Relaxed crystal structures

Cs2RuI6 (I4/mmm), relaxed in r2SCAN+rVV10:
{"group": "I4/mmm", "cell": {"a": 8.159, "c": 10.886}, "sites": [["Cs", "4d", 0, 0.5, 0.25], ["Ru", "2a", 0, 0, 0], ["I", "4e", 0, 0, 0.2472], ["I", "8h", 0.2362, 0.2362, 0]]}

Cs3Mo2I9 (R3m), relaxed in r2SCAN+rVV10:
{"group": "R3m", "cell": {"a": 8.103, "c": 30.008}, "sites": [["Cs", "3a", 0, 0, 0.994], ["Cs", "3a", 0, 0, 0.231], ["Cs", "3a", 0, 0, 0.7788], ["Mo", "3a", 0, 0, 0.3913], ["Mo", "3a", 0, 0, 0.5007], ["I", "9b", 0.1622, 0.8378, 0.3386], ["I", "9b", 0.8341, 0.1659, 0.446], ["I", "9b", 0.1637, 0.8363, 0.5523]]}

CsNbI3 (P63/mmc), relaxed in r2SCAN+rVV10:
{"group": "P6_3/mmc", "cell": {"a": 8.278, "c": 6.482}, "sites": [["Cs", "2d", "1/3", "2/3", 0.75], ["Nb", "2a", 0, 0, 0], ["I", "6h", 0.1688, 0.3376, 0.25]]}

CsTiI3 (P63/mmc), relaxed in r2SCAN+rVV10:
{"group": "P6_3/mmc", "cell": {"a": 8.179, "c": 6.707}, "sites": [["Cs", "2d", "1/3", "2/3", 0.75], ["Ti", "2a", 0, 0, 0], ["I", "6h", 0.1666, 0.3332, 0.25]]}

Cs3Ru2Cl9 (R3m), relaxed in r2SCAN+rVV10:
{"group": "R3m", "cell": {"a": 7.166, "c": 25.858}, "sites": [["Cs", "3a", 0, 0, 0.994], ["Cs", "3a", 0, 0, 0.231], ["Cs", "3a", 0, 0, 0.7815], ["Ru", "3a", 0, 0, 0.3978], ["Ru", "3a", 0, 0, 0.5001], ["Cl", "9b", 0.1534, 0.8466, 0.345], ["Cl", "9b", 0.839, 0.161, 0.4489], ["Cl", "9b", 0.1545, 0.8455, 0.5523]]}

Cs3W2I9 (R3m), relaxed in r2SCAN+rVV10:
{"group": "R3m", "cell": {"a": 8.186, "c": 28.948}, "sites": [["Cs", "3a", 0, 0, 0.994], ["Cs", "3a", 0, 0, 0.2334], ["Cs", "3a", 0, 0, 0.7811], ["W", "3a", 0, 0, 0.401], ["W", "3a", 0, 0, 0.4952], ["I", "9b", 0.159, 0.841, 0.3436], ["I", "9b", 0.8269, 0.1731, 0.448], ["I", "9b", 0.1598, 0.8402, 0.552]]}

CsRuO3 (P63/mmc), relaxed in r2SCAN+rVV10:
{"group": "P6_3/mmc", "cell": {"a": 6.303, "c": 5.064}, "sites": [["Cs", "2d", "1/3", "2/3", 0.75], ["Ru", "2a", 0, 0, 0], ["O", "6h", 0.1364, 0.2728, 0.25]]}

CsRuO3 (P63/mmc), relaxed in r2SCAN+rVV10:
{"group": "P6_3/mmc", "cell": {"a": 6.313, "c": 5.222}, "sites": [["Cs", "2d", "1/3", "2/3", 0.75], ["Ru", "2a", 0, 0, 0], ["O", "6h", 0.1351, 0.2702, 0.25]]}

CsRuO3 (P-6m2), relaxed in r2SCAN+rVV10:
{"group": "P-6m2", "cell": {"a": 6.303, "c": 5.049}, "sites": [["Cs", "1e", "2/3", "1/3", 0], ["Cs", "1d", "1/3", "2/3", 0.5], ["Ru", "2g", 0, 0, 0.2387], ["O", "3j", 0.1407, 0.8593, 0], ["O", "3k", 0.868, 0.132, 0.5]]}

CsRuO3 (P63/mmc), relaxed in HSE06:
{"group": "P6_3/mmc", "cell": {"a": 6.5, "c": 5.097}, "sites": [["Cs", "2c", "1/3", "2/3", 0.25], ["Ru", "2a", 0, 0, 0], ["O", "6h", 0.8696, 0.7392, 0.25]]}
